Relaxed structures from a DFT study of As on Ga's site near the interface of Al2O3 on As-terminated In0.5Ga0.5As(001)

They can include metastable forms and reference structures, such as a clean host or a free molecule. Learned potentials proposed many of the starting structures, and made any amorphous part.

A periodic cell (Al58As57Ga23H4In24O81, charge +1, net moment 1 μB), relaxed in HSE06:
247
Lattice="11.849 0 0 0 11.7451 0 -0.5169 -0.4714 31.2563" pbc="T T T"
As 0.925 0.682 0.22
As 7.979 2.075 0.219
As 4.156 4.699 0.187
As 10.648 4.806 0.345
As 0.649 6.473 0.336
As 8.097 7.727 0.274
H 5.224 5.766 0.368
As 4.496 10.571 0.386
As 9.561 9.694 0.604
In 11.794 2.77 1.578
In 5.809 3.013 1.641
Ga 8.512 0.013 1.725
In 11.659 8.55 1.739
In 5.832 8.717 1.656
As 2.729 11.629 1.704
Ga 2.567 5.694 1.799
Ga 9.053 5.948 1.845
As 10.093 1.392 3.086
As 7.444 4.46 3.098
As 4.128 7.223 3.063
As 4.29 1.497 3.176
As 1.414 10.061 3.166
As 1.43 4.138 3.283
As 7.32 10.188 3.251
As 10.197 7.311 3.495
Ga 8.737 2.87 4.586
In 5.76 5.811 4.613
In 11.669 11.665 4.6
In 5.765 -0.057 4.711
Ga 2.907 2.85 4.741
Ga 2.868 8.671 4.656
In 11.764 5.684 4.779
Ga 8.739 8.8 4.783
As 1.471 1.335 6.095
As 7.396 1.419 6.114
As 7.326 7.279 6.133
As 4.165 10.186 6.128
As 4.241 4.338 6.164
As 10.074 4.267 6.156
As 1.496 7.238 6.153
As 10.149 10.234 6.183
Ga 8.756 -0.044 7.611
In 5.804 2.841 7.642
In 11.719 2.802 7.596
Ga 2.842 5.781 7.627
Ga 8.702 5.787 7.596
In -0.127 8.699 7.632
In 5.762 8.738 7.645
Ga 2.795 11.627 7.624
As 4.187 1.352 9.077
As 10.121 1.373 9.087
As 1.446 4.31 9.052
As 7.363 4.338 9.104
As 4.181 7.236 9.09
As 10.081 7.24 9.069
As 1.45 10.171 9.109
As 7.383 10.224 9.066
Ga 2.811 2.843 10.528
Ga 8.756 2.857 10.531
In 11.656 5.736 10.54
In -0.155 -0.102 10.574
In 5.795 -0.092 10.59
In 5.736 5.773 10.596
Ga 2.808 8.668 10.565
Ga 8.727 8.742 10.556
As 1.417 1.425 11.996
As 7.391 1.439 12.02
As 1.388 7.204 12.001
As 7.335 7.266 12.012
As 4.227 10.099 11.994
As 10.109 10.191 12.049
As 10.11 4.249 12.05
As 4.155 4.272 12.059
Ga 2.825 -0.118 13.309
Ga 8.68 5.744 13.415
Ga 8.782 0.005 13.489
Ga 2.694 5.703 13.488
In -0.164 8.677 13.52
In -0.146 2.822 13.608
In 5.814 2.865 13.565
In 5.779 8.673 13.605
As 4.157 1.281 14.805
As 1.454 10.278 14.815
As 4.035 7.148 14.935
As 9.995 7.167 14.887
As 7.427 10.298 14.902
As 10.148 1.369 15.144
As 1.398 4.284 15.145
As 7.33 4.447 15.06
Ga 8.802 8.809 16.326
Ga 2.865 8.884 16.282
In 5.637 -0.176 16.376
Ga 2.785 2.558 16.419
Ga 8.714 2.956 16.474
In 11.536 5.808 16.505
In -0.065 -0.206 16.605
In 5.525 5.742 16.585
As 0.762 8.005 17.495
As 6.59 7.992 17.52
H 8.435 0.347 17.729
As 2.14 0.6 17.79
As 7.326 1.383 17.758
As 4.563 3.536 17.774
As 10.668 9.501 17.921
As 4.696 9.623 17.867
As 9.993 4.509 18.249
H 1.098 7.728 18.946
Al 2.989 3.951 19.458
O 9.561 -0.256 19.748
O 1.385 4.65 19.778
O 6.856 5.896 19.842
Al -0.18 3.719 19.88
Al 6.892 7.831 19.923
O -0.021 1.928 19.98
Al 8.614 5.704 19.976
Al 1.556 1.021 20.098
Al 7.444 1.728 20.189
O 6.909 9.595 20.226
O 4.472 0.332 20.331
O 8.759 7.474 20.401
Al 10.374 1.027 20.503
O 9.115 2.317 20.521
Al 8.294 10.657 20.532
O 3.794 5.154 20.589
Al 5.581 10.798 20.622
O 2.727 2.492 20.69
O 6.074 2.777 20.708
Al 4.483 1.943 20.767
O 7.081 0.154 20.937
Al 5.45 5.736 20.89
Al 2.1 5.826 21.076
O 5.419 7.498 21.107
O 1.133 -0.164 21.295
O 2.594 7.498 21.462
O 11.128 3.837 21.604
O 8.723 4.936 21.599
O 0.361 6.363 21.649
Al 9.822 8.232 21.665
O -0.33 8.858 21.892
O 9.119 9.861 21.881
Al 9.316 3.301 22.012
Al 4.109 8.293 22.04
O 4.685 10.015 22.025
O 10.484 0.714 22.28
O 6.224 5.106 22.413
Al 0.637 10.366 22.389
O 4.405 2.62 22.51
Al 6.162 3.306 22.459
O 1.964 4.732 22.521
Al 1.044 7.807 22.473
O 7.772 2.525 22.639
Al 2.693 3.16 22.694
Al 0.167 4.951 22.656
Al 7.908 5.871 22.914
O 9.249 7.144 22.98
O 1.881 9.35 23.107
Al 9.726 10.836 23.222
Al 11.399 1.817 23.334
O 1.228 2.389 23.297
Al 4.758 10.944 23.59
O 10.076 2.961 23.669
O 4.072 7.697 23.748
O 5.868 0.71 23.765
O 11.4 10.734 23.836
O 8.442 -0.006 23.998
Al 7.449 1.452 24.005
O 3.514 0.48 24.131
O 7.073 7.018 24.244
O 1.202 7.232 24.182
O 6.104 3.122 24.314
O 11.419 5.125 24.343
Al 4.614 1.913 24.424
O 8.3 4.828 24.375
O 6.095 9.962 24.362
O 9.027 9.415 24.52
O 3.208 3.277 24.604
Al 8.788 7.695 24.61
Al 2.546 8.521 24.623
Al 5.378 7.161 24.788
Al 9.93 4.25 24.886
O 3.73 9.933 24.888
Al 7.678 10.419 24.931
O -0.037 1.406 25.029
Al 6.661 4.614 25.085
Al 1.53 2.392 25.181
O 5.096 5.454 25.261
Al -0.127 -0.286 25.408
Al 0.816 5.951 25.405
Al 3.008 -0.316 25.695
O 7.884 1.639 25.795
Al 3.59 4.587 25.797
O 9.583 6.963 25.935
O 2.503 5.906 25.991
Al 5.3 9.824 25.992
O 1.338 10.738 25.998
O 1.011 3.746 26.188
O 2.437 1.301 26.275
O 4.92 1.956 26.255
O 5.319 8.062 26.321
O 9.847 3.422 26.437
O 2.192 8.424 26.401
O 10.296 0.015 26.46
Al 9.506 1.641 26.586
O 7.086 10.236 26.573
Al 6.54 2.316 26.729
O 6.808 4.076 26.734
O 4.436 11.117 26.868
O 0.283 6.601 27.042
Al 10.565 7.537 27.225
O 11.146 9.212 27.278
O 3.501 3.819 27.443
Al 1.136 9.567 27.421
Al 3.501 2.004 27.516
Al 2.183 6.963 27.518
Al 1.124 3.648 27.942
Al 5.218 7.589 28.046
Al 10.561 10.781 27.951
Al 7.64 10.01 28.238
Al 9.688 3.683 28.289
Al 6.755 4.8 28.336
O 3.85 6.508 28.291
O 9.36 1.909 28.359
O 6.869 2 28.399
O 6.584 6.535 28.427
O 8.325 8.455 28.381
O 0.357 11.114 28.417
O 1.81 2.112 28.591
O 11.357 4.114 28.603
Al 4.724 11.203 28.647
O 1.729 5.247 28.691
O 9.007 11.094 28.693
O 8.454 4.876 28.754
O 10.271 6.764 28.806
O 1.765 8.402 28.765
O 4.685 9.128 28.758
O 4.408 1.306 28.919
O 2.847 10.991 28.948
Al 3.629 4.851 28.96
O 6.521 11.172 28.995
Al -0.067 5.788 29.117
Al 8.4 6.842 29.074
Al 7.972 0.788 29.17
O 5.417 4.059 29.205
Al 1.504 0.445 29.273
Al 3.063 9.302 29.571
Al 5.654 2.316 29.678
H 9.425 9.423 30.42

A periodic cell (Al58As57Ga23H4In24O81), relaxed in HSE06:
247
Lattice="11.849 0 0 0 11.7451 0 -0.5169 -0.4714 31.2563" pbc="T T T"
As 0.841 0.537 0.224
As 7.918 2.07 0.232
As 4.178 4.754 0.217
As 8.109 7.726 0.28
As 10.696 4.79 0.425
H 5.279 5.792 0.362
As 0.687 6.48 0.493
As 3.281 8.934 0.519
As 9.569 9.7 0.628
As 2.775 11.245 1.418
In 5.721 8.694 1.546
In 0.045 2.71 1.617
Ga 8.49 0.025 1.737
In 5.737 3.022 1.775
In 11.672 8.602 1.812
Ga 2.656 5.749 1.909
Ga 9.063 5.947 1.865
As 10.087 1.409 3.095
As 4.105 1.51 3.143
As 7.454 4.469 3.126
As 4.231 7.187 3.23
As 1.434 10.137 3.181
As 7.175 10.227 3.178
As 1.456 4.161 3.336
As 10.164 7.344 3.512
In 11.696 -0.015 4.615
In 5.671 0.075 4.647
Ga 8.741 2.887 4.597
In 5.812 5.768 4.734
Ga 2.886 8.704 4.668
Ga 8.663 8.843 4.732
Ga 2.973 2.907 4.79
In 11.756 5.713 4.778
As 1.484 1.393 6.129
As 7.38 1.426 6.106
As 4.175 10.242 6.133
As 10.118 10.267 6.138
As 10.074 4.297 6.173
As 1.485 7.277 6.159
As 7.344 7.319 6.178
As 4.241 4.367 6.277
Ga 2.787 -0.093 7.628
Ga 8.75 -0.02 7.594
In 11.721 2.839 7.609
Ga 8.721 5.822 7.616
In 11.689 8.736 7.605
In 5.753 8.787 7.644
In 5.816 2.833 7.673
Ga 2.833 5.84 7.658
As 4.181 1.363 9.106
As 10.113 1.4 9.086
As 1.442 4.348 9.074
As 7.369 4.362 9.116
As 4.181 7.289 9.111
As 10.09 7.276 9.093
As 1.429 10.193 9.105
As 7.388 10.254 9.077
Ga 2.813 2.873 10.533
Ga 8.758 2.882 10.535
In -0.162 -0.072 10.566
In 5.798 -0.072 10.6
In 5.734 5.801 10.59
In 11.658 5.767 10.555
Ga 2.794 8.707 10.568
Ga 8.726 8.772 10.561
As 1.414 1.448 11.998
As 7.395 1.463 12.028
As 1.39 7.233 12.015
As 7.335 7.29 12.017
As 4.222 10.125 12.004
As 4.158 4.303 12.067
As 10.11 4.274 12.06
As 10.111 10.22 12.057
Ga 2.823 -0.091 13.31
Ga 8.68 5.767 13.415
Ga 8.784 0.031 13.492
Ga 2.697 5.732 13.491
In -0.165 8.704 13.524
In -0.144 2.846 13.608
In 5.818 2.892 13.562
In 5.776 8.695 13.603
As 4.162 1.304 14.803
As 1.459 10.3 14.821
As 4.036 7.174 14.944
As 9.996 7.189 14.889
As 7.428 10.319 14.903
As 10.152 1.392 15.149
As 1.402 4.306 15.147
As 7.334 4.469 15.063
Ga 8.807 8.831 16.323
Ga 2.868 8.908 16.291
In 5.64 -0.155 16.374
Ga 2.795 2.584 16.411
Ga 8.718 2.976 16.473
In 11.541 5.829 16.501
In -0.062 -0.184 16.602
In 5.526 5.759 16.579
As 0.763 8.026 17.498
As 6.597 8.005 17.513
H 8.442 0.364 17.727
As 2.146 0.624 17.779
As 7.333 1.4 17.756
As 4.586 3.546 17.758
As 10.671 9.523 17.92
As 4.711 9.641 17.875
As 10.002 4.523 18.246
H 1.094 7.743 18.949
Al 3.007 3.929 19.443
O 9.573 -0.249 19.747
O 1.405 4.637 19.755
O 6.874 5.883 19.824
Al -0.171 3.727 19.867
Al 6.909 7.826 19.908
O -0.022 1.94 19.963
Al 8.629 5.698 19.979
Al 1.557 1.039 20.08
Al 7.447 1.733 20.188
O 6.927 9.591 20.21
O 4.478 0.329 20.336
O 8.766 7.471 20.398
Al 10.381 1.036 20.502
O 9.116 2.324 20.524
Al 8.304 10.659 20.52
O 3.814 5.139 20.571
Al 5.592 10.792 20.596
O 2.737 2.484 20.671
O 6.074 2.77 20.718
Al 4.482 1.935 20.789
O 7.089 0.152 20.922
Al 5.469 5.723 20.871
Al 2.125 5.812 21.045
O 5.44 7.487 21.081
O 1.105 -0.144 21.267
O 2.622 7.495 21.395
O 11.137 3.84 21.593
O 8.732 4.94 21.606
O 0.382 6.357 21.59
Al 9.815 8.232 21.665
O -0.33 8.861 21.832
O 9.114 9.862 21.878
Al 9.322 3.304 22.02
Al 4.131 8.292 22
O 4.718 10.008 22.008
O 10.479 0.725 22.28
O 6.229 5.102 22.402
Al 1.065 7.829 22.363
Al 0.62 10.376 22.353
O 4.402 2.63 22.515
Al 6.165 3.304 22.468
O 1.98 4.741 22.507
O 7.781 2.528 22.649
Al 0.181 4.962 22.629
Al 2.699 3.173 22.737
Al 7.906 5.866 22.925
O 9.244 7.149 22.986
O 1.909 9.376 23.009
Al 9.711 10.836 23.219
Al 11.402 1.829 23.325
O 1.228 2.402 23.299
Al 4.777 10.948 23.572
O 5.874 0.719 23.748
O 10.09 2.98 23.675
O 4.085 7.69 23.706
O 11.382 10.694 23.808
O 8.446 -0.003 24.016
Al 7.451 1.459 24.019
O 3.522 0.48 24.119
O 1.218 7.274 24.059
O 7.061 7.01 24.242
O 6.105 3.121 24.319
O 11.432 5.144 24.315
Al 4.618 1.908 24.436
O 8.298 4.824 24.387
O 6.107 9.981 24.372
Al 2.562 8.541 24.531
O 9.019 9.41 24.526
O 3.203 3.253 24.618
Al 8.775 7.689 24.625
Al 5.361 7.141 24.782
O 3.746 9.935 24.84
Al 9.945 4.266 24.903
O -0.034 1.356 24.988
Al 7.685 10.422 24.959
Al 6.66 4.604 25.109
Al 1.517 2.341 25.205
O 5.082 5.438 25.267
Al 0.794 6.081 25.296
Al -0.149 -0.32 25.383
Al 3.002 -0.339 25.666
O 7.878 1.633 25.809
Al 3.569 4.564 25.813
O 2.437 5.844 25.924
O 9.55 6.936 25.949
O 1.333 10.694 25.914
Al 5.293 9.807 25.988
O 2.441 1.25 26.287
O 4.92 1.931 26.261
O 0.962 3.606 26.253
O 5.304 8.049 26.311
O 2.207 8.383 26.278
O 9.838 3.421 26.449
O 10.314 0.018 26.478
Al 9.502 1.635 26.605
O 7.081 10.215 26.595
Al 6.534 2.299 26.758
O 6.799 4.061 26.755
O 0.273 6.676 26.884
O 4.374 11.049 26.892
Al 10.56 7.503 27.24
O 11.113 9.207 27.241
Al 1.103 9.49 27.293
Al 2.119 6.93 27.446
Al 3.481 1.982 27.54
O 3.476 3.801 27.457
Al 1.09 3.592 27.983
Al 5.184 7.563 28.041
Al 10.611 10.78 27.972
O 3.806 6.476 28.22
Al 9.673 3.669 28.308
Al 7.673 9.971 28.254
O 9.357 1.896 28.372
O 6.875 1.964 28.417
Al 6.736 4.801 28.357
O 6.565 6.535 28.437
O 8.389 8.417 28.369
O 0.458 11.064 28.358
O 1.83 2.056 28.639
O 1.741 8.397 28.604
O 11.337 4.047 28.685
O 1.659 5.235 28.697
O 9.031 11.076 28.697
Al 4.733 11.158 28.656
O 8.443 4.87 28.77
O 10.327 6.705 28.828
O 4.683 9.095 28.786
O 4.432 1.278 28.9
Al 3.586 4.851 28.974
O 6.527 11.111 29.022
Al 8.421 6.819 29.109
Al 7.982 0.765 29.206
O 5.402 4.037 29.205
O 2.98 10.965 29.261
Al 1.537 0.373 29.355
Al -0.106 5.673 29.355
Al 3.027 9.18 29.55
Al 5.651 2.297 29.697
H 9.454 9.432 30.451

A periodic cell (Al58As56Ga24H4In24O81), relaxed in r2SCAN:
247
Lattice="11.849 0 0 0 11.7451 0 -0.5169 -0.4714 31.2563" pbc="T T T"
As 0.974 0.739 0.228
As 7.954 2.071 0.231
As 4.125 4.677 0.202
As 8.113 7.726 0.261
As 4.554 10.615 0.308
As 10.667 4.858 0.397
H 5.22 5.718 0.377
As 0.676 6.526 0.453
As 9.584 9.7 0.616
In -0.021 2.774 1.541
In 5.833 8.769 1.578
Ga 2.773 11.63 1.606
Ga 8.521 0.016 1.736
In 5.758 2.951 1.68
Ga 2.597 5.701 1.862
Ga 9.034 5.969 1.864
In 11.688 8.635 1.852
As 4.145 1.415 3.101
As 10.108 1.407 3.08
As 7.421 4.447 3.09
As 4.143 7.27 3.063
As 1.502 10.149 3.171
As 1.421 4.141 3.306
As 7.307 10.189 3.251
As 10.169 7.325 3.515
Ga 8.728 2.862 4.567
In 5.746 5.821 4.597
Ga 2.833 8.693 4.648
In 11.684 11.646 4.577
In 5.702 -0.045 4.651
Ga 2.89 2.819 4.719
In 11.745 5.688 4.781
Ga 8.715 8.811 4.792
As 1.458 1.33 6.105
As 7.364 1.406 6.078
As 4.225 4.324 6.141
As 7.314 7.275 6.138
As 4.155 10.184 6.131
As 10.05 4.261 6.153
As 1.494 7.233 6.152
As 10.135 10.245 6.178
Ga 8.729 -0.045 7.582
In 5.795 2.837 7.619
In 11.703 2.799 7.586
Ga 2.831 5.764 7.604
Ga 8.688 5.782 7.586
In 5.747 8.736 7.639
In 11.71 8.7 7.615
Ga 2.788 11.622 7.612
As 1.44 4.303 9.045
As 4.176 1.351 9.069
As 10.093 1.368 9.072
As 7.355 4.33 9.096
As 4.163 7.222 9.077
As 10.068 7.237 9.06
As 1.445 10.165 9.103
As 7.377 10.222 9.06
Ga 2.801 2.835 10.513
Ga 8.744 2.851 10.518
In 11.646 5.73 10.525
Ga 2.796 8.656 10.548
Ga 8.718 8.737 10.54
In -0.171 -0.107 10.552
In 5.784 -0.095 10.578
In 5.724 5.766 10.582
As 1.41 1.415 11.982
As 7.387 1.433 12.013
As 10.098 4.239 12.04
As 4.141 4.262 12.05
As 1.382 7.194 11.992
As 7.332 7.258 12.001
As 4.211 10.089 11.981
As 10.096 10.185 12.038
Ga 2.812 -0.13 13.295
Ga 8.675 5.736 13.402
Ga 8.775 -0.001 13.476
Ga 2.685 5.691 13.473
In -0.174 8.669 13.506
In -0.152 2.813 13.597
In 5.807 2.859 13.555
In 5.772 8.667 13.59
As 4.15 1.265 14.79
As 1.446 10.27 14.806
As 4.025 7.134 14.918
As 9.985 7.157 14.877
As 7.43 10.291 14.891
As 10.139 1.358 15.138
As 1.4 4.269 15.137
As 7.331 4.438 15.051
Ga 8.796 8.797 16.32
Ga 2.864 8.871 16.262
In 5.633 -0.191 16.369
Ga 2.79 2.541 16.409
Ga 8.704 2.941 16.465
In 11.533 5.793 16.493
In -0.077 -0.221 16.607
In 5.524 5.735 16.573
As 0.772 7.985 17.496
As 6.596 7.981 17.516
H 8.426 0.337 17.732
As 2.127 0.599 17.786
As 7.319 1.375 17.762
As 4.555 3.535 17.76
As 10.66 9.478 17.929
As 4.678 9.608 17.861
As 9.984 4.505 18.243
H 1.109 7.707 18.948
Al 2.991 3.948 19.445
O 9.582 -0.261 19.743
O 1.386 4.654 19.759
O 6.859 5.889 19.829
Al -0.182 3.727 19.864
Al 6.901 7.831 19.918
O -0.016 1.938 19.973
Al 8.617 5.696 19.973
Al 1.563 1.037 20.09
Al 7.448 1.733 20.195
O 6.919 9.599 20.211
O 4.495 0.337 20.321
O 8.763 7.469 20.403
Al 10.385 1.028 20.501
O 9.121 2.316 20.518
Al 8.313 10.653 20.53
O 3.798 5.153 20.574
Al 5.603 10.806 20.637
O 2.728 2.49 20.66
O 6.075 2.782 20.707
Al 4.48 1.947 20.771
Al 5.454 5.735 20.883
O 7.106 0.156 20.95
Al 2.104 5.832 21.055
O 5.43 7.502 21.094
O 1.152 -0.148 21.291
O 2.608 7.505 21.437
O 11.122 3.855 21.585
O 8.719 4.937 21.599
O 0.362 6.382 21.62
Al 9.845 8.224 21.662
O -0.311 8.878 21.878
O 9.126 9.85 21.88
Al 9.32 3.303 22.012
Al 4.12 8.298 22.032
O 4.705 10.018 22.026
O 10.491 0.713 22.278
O 6.222 5.112 22.407
Al 1.064 7.825 22.448
Al 0.66 10.383 22.393
O 4.395 2.631 22.505
Al 6.161 3.312 22.462
O 1.956 4.739 22.505
O 7.776 2.528 22.637
Al 0.155 4.973 22.633
Al 2.69 3.175 22.733
Al 7.912 5.882 22.919
O 9.293 7.133 22.985
O 1.913 9.364 23.092
Al 9.736 10.822 23.227
O 1.225 2.382 23.309
Al 11.394 1.807 23.354
Al 4.771 10.943 23.598
O 5.869 0.716 23.745
O 10.082 2.967 23.669
O 4.088 7.689 23.733
O 11.416 10.735 23.834
O 8.454 -0.007 23.994
Al 7.452 1.447 24.003
O 3.516 0.479 24.133
O 1.227 7.242 24.145
O 7.093 7.051 24.205
O 6.102 3.118 24.309
O 11.42 5.137 24.318
Al 4.615 1.911 24.432
O 8.298 4.829 24.381
O 6.118 9.975 24.37
O 9.06 9.417 24.521
O 3.208 3.283 24.609
Al 8.814 7.694 24.616
Al 2.564 8.525 24.625
Al 5.4 7.155 24.77
Al 9.939 4.261 24.893
O 3.752 9.93 24.887
Al 7.704 10.416 24.95
O -0.055 1.398 25.051
Al 6.676 4.581 25.113
Al 1.516 2.385 25.203
O 5.127 5.449 25.265
Al -0.13 -0.304 25.424
Al 0.835 5.963 25.361
Al 3.021 -0.322 25.706
O 7.873 1.624 25.799
Al 3.613 4.589 25.81
O 2.516 5.898 25.965
O 9.569 6.939 25.954
Al 5.318 9.818 26.008
O 1.35 10.73 25.986
O 0.982 3.739 26.193
O 2.439 1.296 26.275
O 4.915 1.961 26.261
O 5.341 8.046 26.3
O 10.267 -0.023 26.45
O 9.845 3.412 26.435
O 2.224 8.429 26.403
Al 9.505 1.619 26.584
O 7.113 10.212 26.586
Al 6.535 2.282 26.762
O 6.817 4.044 26.758
O 0.304 6.627 26.939
O 4.46 11.125 26.872
Al 10.607 7.5 27.226
O 11.158 9.193 27.279
Al 1.161 9.58 27.439
Al 3.482 1.999 27.539
O 3.492 3.82 27.452
Al 2.145 6.952 27.512
Al 1.095 3.653 27.949
Al 5.209 7.563 28.022
Al 10.551 10.752 27.956
Al 9.677 3.662 28.284
O 3.835 6.486 28.275
Al 7.648 9.981 28.26
O 9.345 1.891 28.353
O 6.855 1.977 28.43
Al 6.748 4.785 28.357
O 6.584 6.521 28.419
O 8.355 8.431 28.387
O 0.341 11.13 28.39
O 1.802 2.116 28.58
O 11.337 4.079 28.65
O 1.682 5.255 28.707
O 4.677 9.109 28.696
O 9.009 11.073 28.716
Al 4.712 11.171 28.681
O 8.455 4.859 28.769
O 10.314 6.727 28.819
O 1.754 8.38 28.767
O 4.391 1.288 28.935
O 2.804 10.958 28.887
Al 3.612 4.846 28.979
O 6.525 11.15 28.998
Al 8.422 6.819 29.082
Al 7.958 0.758 29.195
O 5.404 4.046 29.218
Al 1.481 0.446 29.284
Al -0.101 5.711 29.309
Al 3.068 9.28 29.568
Al 5.633 2.3 29.711
H 9.496 9.417 30.444
